Relaxed structures: P21/c LaTaO4(001) on P-4m2 Si3Ge(112) [diamond structure (110)]

1 cell of LaTaO4(001) on 1 of Si3Ge(112), with [010] along [1-10]; the film is strained by +1.8% and −1.6% in the plane and +0.5% along its normal. The learned potential PET-MAD placed the film on the substrate, for up to three pairs of terminations. DFT then relaxed up to 6 Å on each side of the interface, with the rest of the substrate held and the rest of the film rigid, and the same atoms of each slab alone.

The interface (12 Ge, 4 H, 10 La, 40 O, 36 Si and 10 Ta atoms), relaxed in r2SCAN+rVV10:
112
Lattice="5.4703 0 0 0 7.7543 0 0 0 56" pbc="T T F"
H 3.58 1.839 6.908
H 0.528 3.796 6.893
H 3.625 5.804 6.877
H 0.485 7.722 6.92
Si 2.723 1.865 8.134
Si 1.407 3.798 8.101
Ge 2.717 5.775 8.118
Si 1.353 7.719 8.137
Si 4.115 1.853 10.021
Ge 0.006 3.818 10.03
Si 5.467 7.686 10.049
Si 4.096 5.774 10.056
Ge 2.735 1.874 11.973
Si 1.366 3.836 11.996
Si 2.737 5.747 11.977
Si 1.374 7.663 11.953
Si 4.103 1.885 13.929
Si 0 3.805 13.91
Si 4.103 5.724 13.89
Ge 0 7.682 13.91
Si 2.735 1.875 15.848
Si 1.368 3.794 15.829
Ge 2.735 5.752 15.848
Si 1.368 7.71 15.867
Si 4.103 1.865 17.767
Ge 0 3.823 17.787
Si 4.103 5.781 17.806
Si 0 7.7 17.787
Ge 2.735 1.893 19.725
Si 1.368 3.851 19.745
Si 2.735 5.77 19.725
Si 1.368 7.69 19.706
Si 4.103 5.76 21.645
Si 4.103 1.922 21.683
Si 0 3.841 21.664
Ge 0 7.718 21.664
Si 2.735 1.911 23.602
Si 1.368 3.831 23.583
Ge 2.735 5.789 23.602
Si 1.368 7.746 23.622
Si 5.424 0.001 25.491
Si 4.159 5.762 25.521
Si 4.048 1.911 25.571
Ge 0.039 3.795 25.585
Si 2.724 5.785 27.343
Si 1.377 7.658 27.317
Ge 2.762 1.877 27.64
Si 1.325 3.91 27.639
Si 4.5 1.69 29.447
Si 3.66 5.969 29.45
Ge 0.285 7.311 29.369
Si 5.159 4.131 29.485
O 3.844 1.346 30.948
O 0.397 4.529 30.998
La 1.689 2.306 31.297
Ta 1.78 5.99 31.624
O 2.71 4.303 31.892
O 0.654 7.575 32.201
O 3.321 6.785 32.521
Ta 4.419 0.615 32.847
O 0.113 2.259 32.99
O 2.956 1.814 33.275
La 4.397 4.261 33.485
O 1.03 5.482 33.781
O 4.74 0.242 34.689
La 1.433 1.58 35.066
O 2.872 3.986 35.279
O 0.239 3.57 35.534
Ta 1.427 5.196 35.658
O 2.449 6.857 35.823
O 5.179 5.923 36.498
Ta 4.173 7.588 36.619
O 2.983 1.448 36.817
O 0.127 1.047 37.056
La 4.146 3.47 37.345
O 1.993 4.756 37.699
O 3.8 7.23 38.517
La 1.649 0.763 38.866
O 0.197 3.186 39.158
O 2.809 2.784 39.394
Ta 1.622 4.401 39.579
O 0.615 6.065 39.72
O 3.345 5.137 40.342
Ta 4.354 6.801 40.461
O 0.072 0.664 40.659
O 2.928 0.257 40.898
La 4.381 2.682 41.188
O 1.06 3.972 41.542
O 4.728 6.445 42.36
La 1.406 7.728 42.708
O 2.858 2.398 43
O 0.245 1.998 43.234
Ta 1.433 3.614 43.42
O 2.443 5.276 43.563
O 5.133 4.355 44.15
Ta 4.178 6.046 44.208
O 3.012 7.65 44.483
O 0.151 7.162 44.752
La 4.11 1.994 45.042
O 1.955 3.172 45.349
O 3.678 5.634 46.146
La 1.623 7.059 46.63
O 0.208 1.553 46.832
O 2.885 1.266 47.101
Ta 1.589 2.831 47.45
O 0.585 4.479 47.375
Ta 4.259 5.333 47.886
O 3.414 3.608 48.193
O 0.01 6.826 48.304
O 2.993 6.476 48.627
La 4.445 1.082 48.786
O 1.037 2.27 49.136

The strained slab of P21/c LaTaO4(001) alone (10 La, 40 O and 10 Ta atoms), relaxed in r2SCAN+rVV10:
60
Lattice="5.4703 0 0 0 7.7543 0 0 0 32" pbc="T T F"
O 3.751 1.137 6.891
La 1.729 2.356 7.251
O 0.27 4.689 7.413
O 2.759 4.361 7.709
O 0.678 7.57 7.829
Ta 1.53 5.851 8.141
Ta 4.329 0.589 8.575
O 3.323 6.693 8.665
O 0.157 2.145 8.928
O 2.972 1.873 9.213
La 4.371 4.114 9.399
O 0.949 5.558 9.882
O 4.701 0.236 10.676
La 1.388 1.435 10.993
O 2.889 4.014 11.272
O 0.284 3.525 11.536
Ta 1.447 5.132 11.82
O 2.397 6.825 11.884
O 5.184 5.9 12.475
Ta 4.178 7.565 12.596
O 2.988 1.425 12.794
O 0.132 1.024 13.033
La 4.151 3.447 13.322
O 1.998 4.733 13.675
O 3.805 7.207 14.494
La 1.655 0.74 14.843
O 0.202 3.163 15.135
O 2.814 2.761 15.371
Ta 1.627 4.378 15.556
O 0.62 6.042 15.696
O 3.35 5.114 16.319
Ta 4.359 6.778 16.438
O 0.077 0.641 16.635
O 2.933 0.234 16.875
La 4.386 2.659 17.164
O 1.065 3.949 17.518
O 4.733 6.422 18.337
La 1.411 7.705 18.685
O 2.863 2.375 18.977
O 0.25 1.975 19.21
Ta 1.438 3.591 19.397
O 2.448 5.253 19.539
O 5.138 4.332 20.127
Ta 4.184 6.023 20.184
O 3.017 7.627 20.459
O 0.156 7.139 20.728
La 4.115 1.971 21.018
O 1.96 3.149 21.326
O 3.683 5.611 22.122
La 1.629 7.036 22.607
O 0.213 1.53 22.809
O 2.89 1.243 23.077
Ta 1.594 2.807 23.427
O 0.59 4.456 23.352
Ta 4.264 5.31 23.863
O 3.419 3.585 24.17
O 0.015 6.803 24.281
O 2.998 6.453 24.603
La 4.45 1.058 24.762
O 1.042 2.247 25.112
